Relaxed structures: Im-3m Nb(110) on P63/mmc Co(0001)

6 cells of Nb(110) on 9 of Co(0001), with [001] along [5-4-10]; the film is strained by +4.5% and −1.5% in the plane and −2.3% along its normal. The learned potential PET-MAD placed the film on the substrate, for up to three pairs of terminations. DFT then relaxed up to 6 Å on each side of the interface, with the rest of the substrate held and the rest of the film rigid, and the same atoms of each slab alone.

The interface (Co54Nb30), relaxed in r2SCAN+rVV10:
84
Lattice="-1.2331 6.4075 0 -7.3988 0 0 0 0 34.56" pbc="T T F"
Co -7.399 1.424 6.684
Co -4.933 1.424 6.684
Co -2.466 1.424 6.684
Co -6.166 3.56 6.684
Co -3.699 3.56 6.684
Co -1.233 3.56 6.684
Co -7.399 5.696 6.684
Co -4.933 5.696 6.684
Co -2.466 5.696 6.684
Co -6.166 0.712 8.685
Co -3.699 0.712 8.685
Co -1.233 0.712 8.685
Co -7.399 2.848 8.685
Co -4.933 2.848 8.685
Co -2.466 2.848 8.685
Co -6.166 4.984 8.685
Co -3.699 4.984 8.685
Co -1.233 4.984 8.685
Co -7.399 1.424 10.687
Co -4.933 1.424 10.687
Co -2.466 1.424 10.687
Co -6.166 3.56 10.687
Co -3.699 3.56 10.687
Co -1.233 3.56 10.687
Co -7.399 5.696 10.687
Co -4.933 5.696 10.687
Co -2.466 5.696 10.687
Co -6.162 0.715 12.641
Co -7.406 2.846 12.645
Co -4.924 2.853 12.644
Co -6.169 4.99 12.642
Co -3.697 0.723 12.658
Co -1.239 0.71 12.658
Co -2.462 2.848 12.665
Co -3.701 4.993 12.65
Co -1.234 4.979 12.653
Co -6.168 3.546 14.636
Co -7.41 1.392 14.681
Co -4.947 1.447 14.699
Co -2.48 1.428 14.749
Co -3.665 3.583 14.689
Co -7.422 5.709 14.705
Co -4.96 5.698 14.685
Co -2.452 5.684 14.719
Co -1.214 3.557 14.753
Co -7.323 2.727 16.644
Co -4.877 2.947 16.602
Co -6.249 4.883 16.597
Co -6.11 0.681 16.697
Co -3.764 0.724 16.696
Co -1.225 0.725 16.702
Co -3.754 5.112 16.658
Co -2.474 2.859 16.757
Co -1.252 4.954 16.768
Nb -2.542 1.24 18.945
Nb -5.264 2.219 18.914
Nb -7.91 3.418 18.941
Nb -3.18 4.352 18.948
Nb -5.832 5.562 18.912
Nb -7.324 0.123 18.953
Nb -4.928 0.686 21.2
Nb -7.613 1.755 21.201
Nb -2.881 2.822 21.22
Nb -5.545 3.89 21.199
Nb -8.213 4.953 21.221
Nb -3.484 6.019 21.204
Nb -7.293 0.151 23.452
Nb -2.566 1.219 23.452
Nb -5.238 2.287 23.452
Nb -7.91 3.355 23.452
Nb -3.183 4.423 23.452
Nb -5.854 5.491 23.452
Nb -4.929 0.684 25.75
Nb -7.601 1.752 25.75
Nb -2.874 2.82 25.75
Nb -5.545 3.888 25.75
Nb -8.217 4.955 25.75
Nb -3.49 6.023 25.75
Nb -7.289 0.145 27.925
Nb -2.562 1.213 27.925
Nb -5.233 2.281 27.925
Nb -7.905 3.349 27.925
Nb -3.178 4.417 27.925
Nb -5.85 5.485 27.925

The strained slab of Im-3m Nb(110) alone (Nb30), relaxed in r2SCAN+rVV10:
30
Lattice="-1.2331 6.4075 0 -7.3988 0 0 0 0 22.4" pbc="T T F"
Nb -7.289 0.141 6.759
Nb -2.555 1.21 6.758
Nb -5.229 2.279 6.759
Nb -7.904 3.344 6.757
Nb -3.175 4.413 6.757
Nb -5.847 5.48 6.759
Nb -4.922 0.682 8.922
Nb -7.594 1.75 8.923
Nb -2.867 2.818 8.923
Nb -5.539 3.886 8.922
Nb -8.212 4.953 8.922
Nb -3.484 6.021 8.922
Nb -7.289 0.155 11.203
Nb -2.562 1.223 11.203
Nb -5.234 2.29 11.203
Nb -7.905 3.358 11.203
Nb -3.178 4.426 11.203
Nb -5.85 5.494 11.203
Nb -4.925 0.687 13.501
Nb -7.596 1.755 13.501
Nb -2.869 2.823 13.501
Nb -5.541 3.891 13.501
Nb -8.213 4.959 13.501
Nb -3.486 6.026 13.501
Nb -7.284 0.148 15.677
Nb -2.557 1.216 15.677
Nb -5.229 2.284 15.677
Nb -7.901 3.352 15.677
Nb -3.174 4.42 15.677
Nb -5.846 5.488 15.677
